Relaxed point defects in Al4GeO8 (C2/m)

Each is one defect in a periodic cell, named by the atoms that it adds and removes. Nearby atoms may have rearranged, and its site needn't be the most stable one. Unless it was free, the lattice is the bulk crystal's, which may come from another functional.

One interstitial Ag atom (AgAl80Ge20O160, charge +1), loosely relaxed in r2SCAN:
261
Lattice="0 -14.5549 0 -1.3508 0 -15.0514 11.0536 -7.2774 -7.5312" pbc="T T T"
Al 7.751 -17.467 -20.459
Al 7.765 -20.375 -20.448
Al 7.766 -14.559 -20.448
Al 7.786 -11.649 -20.432
Al 7.785 -8.729 -20.432
O 6.821 -18.924 -20.258
O 6.821 -16.009 -20.258
O 6.841 -13.101 -20.24
O 6.86 -10.189 -20.229
O 6.841 -7.278 -20.24
O 8.984 -17.466 -19.154
O 8.997 -20.38 -19.14
O 8.997 -14.552 -19.139
O 9.016 -11.646 -19.124
O 9.016 -8.731 -19.124
O 5.196 -17.466 -18.514
O 5.204 -14.555 -18.506
O 5.228 -11.649 -18.486
O 5.228 -8.728 -18.486
O 5.204 -5.822 -18.506
Al 9.176 -18.927 -17.838
Al 3.344 -17.466 -17.795
Al 9.176 -16.005 -17.838
Al 3.35 -14.556 -17.792
Al 9.21 -13.099 -17.812
Al 3.373 -11.649 -17.76
Al 9.22 -10.188 -17.805
Al 3.373 -8.728 -17.76
Al 9.21 -7.278 -17.812
Al 3.349 -5.821 -17.791
O 7.361 -18.922 -17.404
O 7.361 -16.008 -17.404
O 7.386 -13.103 -17.383
O 7.395 -10.188 -17.376
O 7.387 -7.273 -17.383
Al 6.426 -17.465 -17.207
Al 6.435 -14.55 -17.198
Al 6.46 -11.643 -17.18
Al 6.46 -8.732 -17.18
Al 6.435 -5.826 -17.198
O 9.527 -17.466 -16.756
O 9.573 -20.37 -16.738
O 3.718 -16.011 -16.715
O 9.573 -14.562 -16.738
O 3.721 -13.106 -16.703
O 9.588 -11.647 -16.728
O 3.728 -10.189 -16.687
O 9.588 -8.73 -16.728
O 3.721 -7.271 -16.703
O 3.718 -4.366 -16.715
O -0.231 -13.098 -15.651
O -0.236 -10.189 -15.65
O -0.231 -7.279 -15.65
O 5.639 -17.466 -15.629
O 5.643 -14.556 -15.624
O 5.651 -11.647 -15.615
O 5.651 -8.73 -15.615
O 5.643 -5.821 -15.624
O -0.227 -4.367 -15.642
O -0.227 -1.455 -15.643
Ge 10.357 -20.395 -15.068
Ge 10.248 -17.466 -15.082
Ge 10.357 -14.537 -15.068
Ge 4.512 -16.011 -15.046
Ge 4.519 -13.101 -15.037
Ge 4.527 -10.188 -15.031
Ge 4.519 -7.275 -15.037
Ge 4.512 -4.366 -15.046
O 9.216 -18.931 -14.477
O 9.217 -16 -14.477
O 3.389 -14.553 -14.458
O 9.245 -13.097 -14.474
O 3.395 -11.644 -14.453
O 9.249 -10.189 -14.475
O 3.395 -8.733 -14.453
O 9.245 -7.28 -14.474
O 3.388 -5.824 -14.458
O 3.386 -2.911 -14.464
O 5.303 -16.009 -13.375
O -0.558 -14.559 -13.395
O 5.306 -13.099 -13.367
O -0.565 -11.648 -13.41
O 5.31 -10.189 -13.362
O -0.565 -8.729 -13.41
O 5.306 -7.278 -13.367
O -0.558 -5.818 -13.395
O 5.303 -4.368 -13.375
O -0.557 -2.911 -13.388
Al 8.426 -18.925 -12.896
Al 8.427 -16.006 -12.896
Al 2.583 -14.551 -12.891
Al 8.444 -13.098 -12.904
Al 2.584 -11.642 -12.894
Al 8.45 -10.189 -12.905
Al 2.583 -8.735 -12.894
Al 8.445 -7.28 -12.904
Al 2.583 -5.826 -12.891
Al 2.584 -2.911 -12.895
O 7.498 -17.465 -12.711
O 1.646 -16.009 -12.709
O 7.5 -14.548 -12.706
O 1.641 -13.095 -12.707
O 7.509 -11.642 -12.709
O 1.636 -10.188 -12.713
O 7.509 -8.735 -12.709
O 1.64 -7.282 -12.706
O 7.5 -5.829 -12.705
O 1.646 -4.368 -12.709
Al 5.665 -17.466 -12.298
Al 5.667 -14.555 -12.293
Al -0.2 -13.104 -12.33
Al 5.68 -11.647 -12.294
Al -0.212 -10.189 -12.346
Al 5.68 -8.731 -12.294
Al -0.2 -7.273 -12.33
Al 5.667 -5.822 -12.293
Al -0.185 -4.366 -12.31
Al -0.185 -1.456 -12.31
O 9.688 -18.915 -11.62
O 3.815 -17.466 -11.585
O 9.688 -16.017 -11.62
O 3.814 -14.548 -11.579
O 9.691 -13.106 -11.612
O 3.814 -11.639 -11.574
O 9.69 -10.189 -11.606
O 3.814 -8.738 -11.574
O 9.691 -7.271 -11.612
O 3.814 -5.829 -11.58
O 5.874 -16.007 -10.976
O 0.014 -14.547 -10.991
O 5.872 -13.09 -10.965
O -0.026 -11.641 -11.027
O 5.88 -10.189 -10.966
O -0.026 -8.736 -11.027
O 5.872 -7.287 -10.965
O 0.014 -5.83 -10.99
O 5.874 -4.37 -10.976
O 0.021 -2.911 -10.986
Al 9.89 -20.379 -10.289
Al 9.881 -17.466 -10.29
Al 4.02 -16.007 -10.263
Al 9.89 -14.553 -10.289
Al 4.018 -13.091 -10.253
Al 9.897 -11.644 -10.287
Al 4.037 -10.189 -10.279
Al 9.897 -8.734 -10.287
Al 4.018 -7.286 -10.253
Al 4.02 -4.37 -10.263
O 8.054 -17.466 -9.874
O 2.189 -16.009 -9.857
O 8.06 -14.561 -9.877
O 2.177 -13.095 -9.863
O 8.064 -11.648 -9.874
O 2.142 -10.188 -9.922
O 8.064 -8.73 -9.874
O 2.177 -7.282 -9.863
O 8.059 -5.817 -9.877
O 2.19 -4.368 -9.857
Al 1.196 -11.666 -9.76
Al 1.196 -8.71 -9.759
Al 7.114 -18.921 -9.677
Al 7.114 -16.011 -9.677
Al 1.243 -14.558 -9.682
Al 7.128 -13.103 -9.684
Al 7.135 -10.189 -9.681
Al 7.128 -7.275 -9.684
Al 1.244 -5.818 -9.682
Al 1.252 -2.911 -9.678
O 10.257 -18.92 -9.221
O 4.389 -17.466 -9.187
O 10.257 -16.012 -9.221
O 4.384 -14.546 -9.179
O 10.26 -13.101 -9.212
O 10.263 -10.189 -9.208
O 10.26 -7.277 -9.212
O 4.385 -5.831 -9.179
O 4.365 -11.622 -9.147
O 4.365 -8.755 -9.147
O 0.396 -11.634 -8.17
O 0.397 -8.743 -8.168
O 6.315 -18.921 -8.108
O 6.314 -16.011 -8.108
O 0.443 -14.552 -8.113
O 6.329 -13.107 -8.112
O 6.34 -10.189 -8.105
O 6.329 -7.27 -8.112
O 0.444 -5.825 -8.113
O 0.455 -2.911 -8.108
Ge 11.041 -18.924 -7.55
Ge 5.185 -17.466 -7.523
Ge 11.041 -16.008 -7.55
Ge 5.188 -14.565 -7.517
Ge 11.051 -13.099 -7.543
Ge 5.254 -11.661 -7.508
Ag 2.139 -10.194 -7.504
Ge 5.254 -8.716 -7.508
Ge 11.051 -7.279 -7.543
Ge 5.188 -5.812 -7.517
Ge -0.675 -4.36 -7.531
Ge -0.675 -1.462 -7.531
O 9.917 -20.379 -6.966
O 9.913 -17.466 -6.972
O 9.918 -14.553 -6.966
O 9.925 -11.645 -6.957
O 9.925 -8.733 -6.957
O 4.056 -16.01 -6.943
O 4.083 -13.083 -6.933
O 4.084 -7.294 -6.933
O 4.056 -4.367 -6.943
O 4.168 -10.188 -6.818
O 5.974 -17.466 -5.857
O 5.979 -14.549 -5.852
O 0.132 -13.082 -5.885
O 0.128 -10.188 -5.916
O 0.132 -7.294 -5.885
O 5.979 -5.828 -5.852
O 0.122 -4.371 -5.867
O 0.122 -1.451 -5.867
O 6.025 -11.645 -5.837
O 6.025 -8.732 -5.837
Al 3.259 -16.01 -5.373
Al 3.283 -13.102 -5.363
Al 3.283 -7.274 -5.364
Al 3.259 -4.366 -5.373
O 2.326 -14.547 -5.197
O 2.347 -11.633 -5.17
Al 3.333 -10.188 -5.225
O 2.347 -8.743 -5.171
O 2.327 -5.829 -5.197
O 2.319 -2.911 -5.194
Al 6.346 -16.01 -4.779
Al 0.493 -14.549 -4.794
Al 6.369 -13.103 -4.76
Al 0.483 -11.644 -4.782
Al 0.483 -8.733 -4.783
Al 6.369 -7.274 -4.76
Al 0.493 -5.827 -4.794
Al 6.346 -4.367 -4.779
Al 0.49 -2.911 -4.789
Al 6.401 -10.189 -4.749
O 4.491 -16.007 -4.066
O 4.507 -13.089 -4.056
O 4.507 -7.288 -4.056
O 4.491 -4.37 -4.066
O 4.561 -10.188 -3.999
O 0.697 -13.092 -3.476
O 0.698 -10.189 -3.484
O 0.697 -7.285 -3.476
O 0.696 -4.371 -3.47
O 0.696 -1.451 -3.47
O 2.867 -14.552 -2.346
O 2.874 -11.639 -2.345
O 2.873 -8.738 -2.345
O 2.867 -5.825 -2.346
O 2.865 -2.911 -2.343
Al 1.93 -13.096 -2.163
Al 1.925 -10.189 -2.157
Al 1.93 -7.282 -2.162
Al 1.928 -4.368 -2.159
Al 1.928 -1.454 -2.159
Ge 0 -2.911 -0.006

One interstitial Ag atom (AgAl80Ge20O160, charge +2, atomic moments summing to 0.9 μB), relaxed in r2SCAN:
261
Lattice="0 -14.5549 0 -1.3508 0 -15.0514 11.0536 -7.2774 -7.5312" pbc="T T T"
Al 7.752 -20.381 -20.457
Al 7.745 -17.464 -20.463
Al 7.774 -14.556 -20.444
Al 7.792 -11.647 -20.432
Al 7.788 -8.73 -20.438
O 6.819 -18.924 -20.26
O 6.822 -16.003 -20.258
O 6.825 -7.288 -20.257
O 6.843 -13.097 -20.243
O 6.855 -10.189 -20.239
O 8.981 -17.461 -19.155
O 8.986 -20.383 -19.145
O 9.007 -14.559 -19.135
O 9.017 -11.646 -19.123
O 9.014 -8.729 -19.128
O 5.199 -17.463 -18.514
O 5.209 -14.551 -18.502
O 5.235 -11.648 -18.482
O 5.23 -8.727 -18.491
O 5.202 -5.826 -18.509
Al 9.158 -18.921 -17.853
Al 3.348 -17.466 -17.794
Al 9.187 -16.007 -17.837
Al 3.354 -14.559 -17.782
Al 9.219 -13.102 -17.809
Al 9.222 -10.189 -17.806
Al 9.211 -7.279 -17.822
Al 3.348 -5.818 -17.79
Al 3.381 -11.648 -17.746
Al 3.374 -8.724 -17.749
O 7.361 -18.921 -17.398
O 7.373 -16.012 -17.394
O 7.395 -13.107 -17.379
O 7.397 -10.185 -17.376
O 7.392 -7.267 -17.38
Al 6.424 -17.463 -17.204
Al 6.443 -14.554 -17.192
Al 6.471 -11.645 -17.173
Al 6.464 -8.729 -17.179
Al 6.429 -5.825 -17.199
O 9.557 -17.476 -16.755
O 9.597 -20.352 -16.744
O 3.721 -16.011 -16.713
O 9.596 -14.571 -16.735
O 3.719 -13.105 -16.697
O 9.592 -11.648 -16.727
O 3.727 -10.187 -16.68
O 9.591 -8.725 -16.73
O 3.722 -7.27 -16.702
O 3.723 -4.366 -16.716
O -0.232 -13.096 -15.657
O -0.235 -10.189 -15.651
O 5.642 -17.465 -15.626
O 5.644 -14.555 -15.621
O 5.652 -11.647 -15.612
O 5.65 -8.729 -15.615
O -0.227 -7.281 -15.648
O 5.643 -5.822 -15.622
O -0.223 -4.367 -15.641
O -0.225 -1.454 -15.645
Ge 10.33 -20.422 -15.057
Ge 10.263 -17.429 -15.074
Ge 10.373 -14.536 -15.064
Ge 4.511 -16.012 -15.043
Ge 4.522 -13.104 -15.034
Ge 4.53 -10.187 -15.026
Ge 4.517 -7.273 -15.034
Ge 4.51 -4.365 -15.045
O 9.245 -18.925 -14.485
O 9.217 -15.998 -14.471
O 3.39 -14.551 -14.457
O 9.249 -13.102 -14.478
O 3.398 -11.643 -14.454
O 9.249 -10.189 -14.477
O 9.232 -7.283 -14.474
O 3.388 -5.824 -14.46
O 3.386 -2.91 -14.464
O 3.395 -8.736 -14.449
O 5.302 -16.008 -13.374
O -0.559 -14.562 -13.403
O 5.302 -13.096 -13.359
O -0.564 -11.645 -13.425
O 5.308 -10.191 -13.353
O -0.556 -8.728 -13.409
O 5.302 -7.282 -13.363
O -0.558 -5.821 -13.392
O 5.301 -4.368 -13.376
O -0.56 -2.911 -13.389
Al 8.42 -18.924 -12.91
Al 8.421 -16.003 -12.892
Al 2.582 -14.552 -12.893
Al 8.451 -13.098 -12.906
Al 2.592 -11.645 -12.898
Al 8.455 -10.19 -12.905
Al 2.583 -8.736 -12.889
Al 8.437 -7.283 -12.898
Al 2.581 -5.824 -12.895
Al 2.582 -2.911 -12.898
O 7.497 -17.465 -12.72
O 1.644 -16.008 -12.708
O 7.499 -14.543 -12.703
O 1.641 -13.092 -12.7
O 7.514 -11.643 -12.705
O 1.644 -10.196 -12.675
O 7.509 -8.74 -12.703
O 1.644 -7.283 -12.704
O 7.499 -5.828 -12.716
O 1.644 -4.368 -12.71
Al -0.211 -13.108 -12.356
Al -0.218 -10.184 -12.359
Al 5.661 -17.466 -12.3
Al 5.667 -14.557 -12.294
Al 5.691 -11.648 -12.294
Al 5.683 -8.73 -12.293
Al -0.191 -7.273 -12.323
Al 5.663 -5.821 -12.295
Al -0.185 -4.367 -12.312
Al -0.186 -1.459 -12.315
O 9.685 -18.915 -11.632
O 3.814 -17.465 -11.586
O 9.696 -16.027 -11.629
O 3.813 -14.545 -11.578
O 9.693 -13.106 -11.61
O 3.806 -11.636 -11.555
O 9.693 -10.185 -11.606
O 3.806 -8.751 -11.561
O 9.696 -7.262 -11.62
O 3.812 -5.832 -11.581
O -0.053 -11.641 -11.064
O 5.874 -16.004 -10.976
O 0.01 -14.539 -10.995
O 5.871 -13.082 -10.957
O 5.883 -10.195 -10.953
O -0.001 -8.754 -11.008
O 5.871 -7.293 -10.965
O 0.018 -5.832 -10.989
O 5.874 -4.37 -10.979
O 0.019 -2.909 -10.987
Al 9.884 -20.38 -10.292
Al 9.876 -17.462 -10.291
Al 4.02 -16.011 -10.265
Al 9.9 -14.553 -10.291
Al 4.024 -13.102 -10.26
Al 9.906 -11.643 -10.285
Al 4.062 -10.188 -10.282
Al 9.904 -8.734 -10.29
Al 4.015 -7.28 -10.258
Al 4.021 -4.368 -10.266
O 8.053 -17.466 -9.88
O 2.189 -16.012 -9.856
O 8.068 -14.567 -9.882
O 2.174 -13.1 -9.863
Al 1.172 -11.691 -9.857
O 8.071 -11.645 -9.865
O 8.069 -8.727 -9.869
O 2.179 -7.293 -9.853
O 8.058 -5.815 -9.882
O 2.193 -4.371 -9.859
O 2.155 -10.219 -9.792
Al 7.112 -18.919 -9.681
Al 7.116 -16.012 -9.679
Al 1.236 -14.57 -9.685
Al 7.146 -13.107 -9.693
Al 7.147 -10.186 -9.675
Al 1.201 -8.719 -9.704
Al 7.13 -7.272 -9.687
Al 1.25 -5.823 -9.684
Al 1.253 -2.917 -9.682
O 10.259 -18.919 -9.233
O 4.394 -17.465 -9.188
O 10.265 -16.014 -9.226
O 4.385 -14.545 -9.176
O 10.265 -13.102 -9.212
O 10.266 -10.187 -9.209
O 4.363 -8.756 -9.152
O 10.265 -7.273 -9.222
O 4.39 -5.83 -9.183
O 4.354 -11.624 -9.124
O 0.433 -11.64 -8.209
O 6.319 -18.921 -8.108
O 6.319 -16.008 -8.107
O 0.437 -14.548 -8.114
O 6.351 -13.112 -8.114
O 6.323 -10.185 -8.1
O 0.429 -8.763 -8.118
O 6.335 -7.272 -8.111
O 0.452 -5.827 -8.112
O 0.454 -2.913 -8.111
Ge 11.037 -18.923 -7.559
Ge 11.045 -16.006 -7.551
Ge 11.05 -7.282 -7.551
Ge 5.187 -17.467 -7.523
Ge 5.194 -14.574 -7.521
Ge 5.305 -11.681 -7.511
Ag 2.257 -10.916 -7.527
Ge 5.237 -8.688 -7.528
Ge 5.189 -5.805 -7.521
Ge -0.673 -4.365 -7.531
Ge -0.675 -1.473 -7.533
O 9.918 -20.381 -6.97
O 9.915 -17.463 -6.973
O 9.923 -14.555 -6.964
O 9.925 -11.644 -6.959
O 9.924 -8.733 -6.964
O 4.062 -16.005 -6.942
O 4.084 -13.069 -6.936
O 4.077 -7.284 -6.94
O 4.06 -4.365 -6.943
O 4.08 -10.192 -6.845
O 5.976 -17.462 -5.858
O 0.151 -13.076 -5.902
O 0.16 -10.208 -5.93
O 0.129 -7.288 -5.878
O 5.977 -5.83 -5.855
O 0.12 -4.368 -5.866
O 0.123 -1.448 -5.871
O 5.972 -14.539 -5.85
O 6.01 -11.634 -5.83
O 5.97 -8.757 -5.841
Al 3.263 -16.01 -5.37
Al 3.277 -7.262 -5.369
Al 3.26 -4.361 -5.372
Al 3.313 -13.114 -5.35
O 2.359 -11.613 -5.262
O 2.335 -14.539 -5.201
Al 3.342 -10.142 -5.197
O 2.34 -8.733 -5.191
O 2.324 -5.821 -5.198
O 2.32 -2.906 -5.195
Al 6.349 -16.008 -4.776
Al 0.499 -14.552 -4.796
Al 0.452 -11.645 -4.772
Al 0.49 -8.73 -4.793
Al 6.356 -7.276 -4.763
Al 0.494 -5.822 -4.789
Al 6.345 -4.366 -4.779
Al 0.493 -2.91 -4.788
Al 6.38 -13.103 -4.748
Al 6.41 -10.189 -4.733
O 4.496 -16 -4.065
O 4.504 -7.293 -4.059
O 4.494 -4.369 -4.067
O 4.515 -13.078 -4.046
O 4.566 -10.191 -3.989
O 0.708 -13.082 -3.493
O 0.708 -10.196 -3.499
O 0.701 -7.287 -3.476
O 0.7 -4.368 -3.468
O 0.702 -1.445 -3.473
O 2.869 -11.637 -2.379
O 2.873 -8.74 -2.353
O 2.87 -14.55 -2.35
O 2.869 -5.825 -2.346
O 2.869 -2.91 -2.344
Al 1.931 -13.097 -2.165
Al 1.922 -10.187 -2.156
Al 1.932 -7.28 -2.161
Al 1.932 -4.367 -2.156
Al 1.933 -1.454 -2.159
Ge 0.002 -5.82 -0.011
Ge 0.003 -2.912 -0.009

One interstitial Cu atom (Al32CuGe8O64, charge +3, atomic moments summing to 1.8 μB), loosely relaxed in r2SCAN:
105
Lattice="5.1891 -5.822 -7.5284 -5.1891 -5.822 7.5284 -6.5399 -5.822 -7.5229" pbc="T T T"
Al -0.207 -10.201 -12.309
O -2.059 -10.198 -11.578
O -0.002 -8.732 -11.016
Al -1.863 -8.736 -10.312
Al -1.806 -11.633 -10.224
O -3.646 -11.644 -9.842
O -3.671 -8.732 -9.836
Al 1.241 -8.743 -9.756
Al -4.59 -13.101 -9.664
Al -4.597 -10.191 -9.66
O -1.41 -10.155 -9.176
O -1.493 -7.28 -9.242
O -5.431 -16.011 -8.103
O -5.44 -13.101 -8.119
O -5.432 -10.192 -8.104
O 0.518 -8.666 -8.114
O -5.47 -7.28 -8.088
Ge -0.825 -7.281 -7.591
Ge -0.639 -10.208 -7.504
Cu 1.824 -7.282 -7.081
O -1.763 -11.637 -6.929
O -1.78 -8.734 -6.935
O -1.778 -5.826 -6.935
O 0.245 -7.28 -5.965
O -5.781 -14.565 -5.871
O -5.781 -11.638 -5.871
O 0.178 -10.168 -5.865
O -5.86 -8.704 -5.838
O -5.86 -5.855 -5.838
Al -2.62 -11.643 -5.386
Al -2.624 -8.739 -5.375
Al -2.623 -5.82 -5.376
Al 3.266 -4.365 -5.381
O -3.561 -13.101 -5.207
O -3.573 -10.187 -5.222
O 2.355 -8.679 -5.239
O -3.562 -7.279 -5.227
Al 3.435 -7.279 -5.229
O 2.356 -5.879 -5.237
O -3.573 -4.373 -5.222
Al -5.395 -13.101 -4.795
Al -5.396 -10.18 -4.781
Al 0.504 -8.757 -4.727
Al -5.353 -7.279 -4.747
Al 0.504 -5.801 -4.728
O -7.247 -13.101 -4.087
O -1.365 -11.636 -4.089
O -7.248 -10.182 -4.05
O -1.344 -8.713 -4.114
O -1.344 -5.846 -4.114
O -7.163 -7.28 -3.948
O -5.192 -11.649 -3.488
O 0.707 -10.179 -3.451
O -5.154 -8.744 -3.457
O 0.719 -7.279 -3.483
O -5.155 -5.814 -3.456
O 0.707 -4.379 -3.451
Al -7.052 -11.645 -2.783
Al -1.167 -10.2 -2.764
Al -1.172 -7.279 -2.771
Al -1.167 -4.358 -2.764
Al -6.995 -8.749 -2.696
O -2.99 -10.194 -2.368
O -2.987 -7.279 -2.364
O -2.99 -4.365 -2.368
O -2.995 -13.101 -2.329
O -8.86 -11.649 -2.307
O -8.835 -8.736 -2.314
Al -3.948 -11.637 -2.227
Al -3.916 -8.736 -2.154
Al -3.917 -5.823 -2.153
Al -9.811 -13.101 -2.128
Al -9.787 -10.189 -2.131
O -0.815 -11.649 -1.676
O -0.802 -8.734 -1.695
O -0.803 -5.825 -1.695
O -0.816 -2.909 -1.676
O -6.598 -10.226 -1.648
O -6.624 -7.28 -1.62
O -4.67 -11.717 -0.585
O -4.705 -8.742 -0.573
O -4.706 -5.817 -0.573
Ge -0.02 -11.623 -0.022
Ge -5.827 -10.172 0.024
Ge -0.025 -8.733 -0.019
Ge -5.826 -7.28 0.025
Ge -0.026 -5.826 -0.019
Ge -0.02 -2.937 -0.022
O -1.159 -10.184 0.557
O -6.953 -8.745 0.6
O -1.145 -7.28 0.562
O -1.159 -4.376 0.557
O -1.297 -1.458 0.553
O -5.011 -10.213 1.663
O -5.035 -7.279 1.676
Al -7.809 -8.738 2.143
Al -1.949 -7.279 2.139
Al -1.923 -4.371 2.147
O -2.868 -8.743 2.349
O -2.867 -5.815 2.349
Al -4.685 -8.737 2.762
Al -4.684 -5.821 2.762
O -6.554 -8.744 3.44
O -4.5 -7.279 4.08
Al -6.346 -7.279 4.753

One interstitial Cu atom (Al32CuGe8O64, charge -1), loosely relaxed in r2SCAN:
105
Lattice="5.1891 -5.822 -7.5284 -5.1891 -5.822 7.5284 -6.5399 -5.822 -7.5229" pbc="T T T"
Al -0.205 -10.192 -12.307
O -2.055 -10.185 -11.585
O 0.003 -8.734 -10.973
Al -1.865 -11.632 -10.257
Al -1.858 -8.734 -10.269
O -3.684 -11.656 -9.882
O -3.73 -8.734 -9.892
Al -4.634 -13.101 -9.654
Al -4.667 -10.219 -9.75
Al 1.265 -8.733 -9.7
O -1.5 -10.176 -9.166
O -1.499 -7.292 -9.167
O -5.426 -16.007 -8.086
O -5.426 -13.105 -8.086
O -5.349 -10.291 -8.133
O 0.476 -8.734 -8.126
O -5.349 -7.177 -8.133
Ge -0.646 -10.186 -7.515
Ge -0.646 -7.281 -7.515
Ge 5.155 -5.844 -7.52
Ge -4.604 -8.734 -7.239
O -1.808 -11.625 -6.928
O -1.691 -8.733 -6.872
O 3.837 -6.94 -6.915
O -1.808 -5.843 -6.929
O 0.162 -10.195 -5.855
O 0.162 -7.272 -5.855
O -5.731 -14.556 -5.842
O -5.739 -11.629 -5.835
O -5.743 -8.735 -5.778
O -5.741 -5.84 -5.836
Al -2.615 -11.646 -5.361
Al -2.593 -8.734 -5.351
Al -2.615 -5.822 -5.362
Al 3.241 -4.375 -5.38
Al 3.22 -7.272 -5.341
O -3.565 -13.092 -5.199
O -3.565 -4.376 -5.199
O -3.55 -10.191 -5.115
O 2.287 -8.734 -5.05
O -3.55 -7.277 -5.116
O 2.29 -5.8 -5.078
Al -5.394 -13.098 -4.778
Al 0.475 -5.82 -4.771
Al -5.415 -10.204 -4.702
Al 0.475 -8.734 -4.749
Al -5.416 -7.265 -4.703
O -7.244 -13.105 -4.057
O -1.375 -11.632 -4.083
O -1.366 -8.734 -4.06
O -1.376 -5.835 -4.083
O -7.242 -10.181 -4.042
O -7.242 -7.286 -4.043
O 0.66 -4.367 -3.508
O -5.194 -11.652 -3.424
O 0.669 -10.187 -3.433
O -5.19 -8.733 -3.389
O 0.668 -7.28 -3.432
O -5.195 -5.817 -3.424
Al -1.167 -4.35 -2.761
Al -7.053 -11.657 -2.728
Al -1.158 -10.193 -2.733
Al -7.057 -8.734 -2.717
Al -1.159 -7.274 -2.732
O -3.011 -13.09 -2.372
O -8.872 -11.634 -2.354
O -3.011 -4.377 -2.373
O -2.996 -10.19 -2.318
O -8.876 -8.734 -2.289
O -2.997 -7.278 -2.319
Al -9.856 -13.07 -2.222
Al -3.936 -11.643 -2.147
Al -9.823 -10.189 -2.125
Al -3.927 -8.734 -2.123
Al -3.936 -5.824 -2.147
O -0.809 -2.912 -1.808
O -0.776 -11.648 -1.696
O -0.808 -8.734 -1.663
O -0.778 -5.82 -1.695
O -6.69 -10.201 -1.648
O -6.69 -7.266 -1.649
O -4.749 -11.646 -0.587
O -4.758 -8.733 -0.577
O -4.749 -5.82 -0.587
Ge -5.885 -10.193 0.001
Ge -0.009 -8.735 0.013
Ge -5.885 -7.274 0.001
Ge -0.034 -5.802 0.009
Cu -1.261 -2.913 0.094
O -1.124 -10.148 0.599
O -7.02 -8.733 0.563
O -1.124 -7.321 0.599
O -1.351 -4.706 0.615
O -5.073 -10.198 1.641
O -5.073 -7.269 1.641
Al -7.837 -8.734 2.12
Al -1.948 -7.271 2.148
Al -1.97 -4.374 2.189
O -2.888 -8.734 2.336
O -2.899 -5.846 2.45
Al -4.732 -8.734 2.717
Al -4.715 -5.825 2.757
O -6.579 -8.734 3.361
O -4.53 -7.279 4.019
Al -6.357 -7.296 4.767

One interstitial Cu atom (Al32CuGe8O64, atomic moments summing to 1 μB), loosely relaxed in r2SCAN:
105
Lattice="5.1891 -5.822 -7.5284 -5.1891 -5.822 7.5284 -6.5399 -5.822 -7.5229" pbc="T T T"
Al -0.203 -10.189 -12.299
O -2.06 -10.183 -11.585
O -0.001 -8.734 -10.972
Al -1.866 -11.63 -10.252
Al -1.852 -8.734 -10.264
O -3.687 -11.656 -9.894
O -3.729 -8.733 -9.88
Al -4.66 -10.222 -9.76
Al -4.633 -13.101 -9.658
Al 1.255 -8.734 -9.691
O -1.502 -10.176 -9.164
O -1.502 -7.292 -9.164
O -5.418 -16.004 -8.086
O -5.418 -13.107 -8.086
O -5.352 -10.269 -8.14
O 0.47 -8.734 -8.116
O -5.352 -7.198 -8.141
Ge -6.543 -14.556 -7.507
Ge -0.652 -10.187 -7.512
Ge -0.653 -7.281 -7.512
Ge 5.169 -5.815 -7.517
Ge -4.486 -8.734 -7.269
O -1.817 -11.625 -6.928
O -1.697 -8.734 -6.862
O 3.903 -7.008 -6.91
O -1.817 -5.844 -6.929
O 0.157 -10.199 -5.852
O -5.81 -8.734 -5.863
O 0.156 -7.269 -5.852
O -5.739 -14.556 -5.84
O -5.734 -11.632 -5.84
O -5.734 -5.835 -5.841
Al -2.628 -11.643 -5.363
Al -2.628 -5.827 -5.364
Al 3.242 -4.355 -5.377
Al -2.571 -8.735 -5.326
Al 3.205 -7.226 -5.332
O -3.567 -13.093 -5.183
O 2.332 -8.734 -5.185
O -3.567 -4.376 -5.183
O -3.566 -10.176 -5.135
O -3.567 -7.293 -5.135
O 2.276 -5.773 -5.106
Al -5.392 -13.101 -4.771
Al 0.499 -8.733 -4.767
Al 0.454 -5.813 -4.771
Al -5.426 -10.211 -4.708
Al -5.427 -7.257 -4.709
O -7.248 -13.106 -4.056
O -1.391 -11.622 -4.073
O -7.25 -10.186 -4.056
O -7.25 -7.282 -4.056
O -1.391 -5.845 -4.073
O -1.355 -8.734 -4.046
O 0.631 -4.354 -3.482
O -5.203 -11.644 -3.426
O 0.685 -10.186 -3.45
O -5.2 -8.733 -3.432
O 0.685 -7.281 -3.449
O -5.203 -5.824 -3.426
Al -1.204 -4.366 -2.752
Al -7.054 -11.66 -2.724
Al -1.163 -10.187 -2.73
Al -7.067 -8.734 -2.721
Al -1.163 -7.28 -2.73
O -3.031 -13.08 -2.357
O -8.875 -11.633 -2.366
O -3.032 -4.387 -2.357
O -3.005 -10.183 -2.323
O -8.884 -8.734 -2.325
O -3.005 -7.284 -2.324
Al -9.85 -13.066 -2.232
Al -3.952 -11.632 -2.138
Al -9.822 -10.189 -2.13
Al -3.949 -8.734 -2.132
Al -3.953 -5.835 -2.139
O -0.777 -11.643 -1.683
O -6.697 -10.197 -1.655
O -0.794 -8.734 -1.659
O -6.698 -7.27 -1.655
O -0.778 -5.824 -1.683
O -0.925 -2.912 -1.73
O -4.762 -11.637 -0.578
O -4.771 -8.734 -0.581
O -4.762 -5.831 -0.578
Ge -5.902 -10.186 0.005
Ge -5.902 -7.282 0.004
Ge -0.02 -5.831 0.012
Cu -0.705 -2.912 0.107
O -1.126 -10.154 0.599
O -7.038 -8.734 0.572
O -1.126 -7.314 0.6
O -1.286 -4.638 0.619
O -5.104 -10.192 1.657
O -5.104 -7.275 1.657
Al -7.835 -8.735 2.14
Al -1.947 -7.291 2.152
Al -1.984 -4.42 2.197
O -2.904 -8.734 2.349
O -2.913 -5.872 2.423
Al -4.752 -8.734 2.729
Al -4.735 -5.832 2.757
O -6.597 -8.734 3.417
O -4.558 -7.292 4.046
Al -6.393 -7.279 4.777
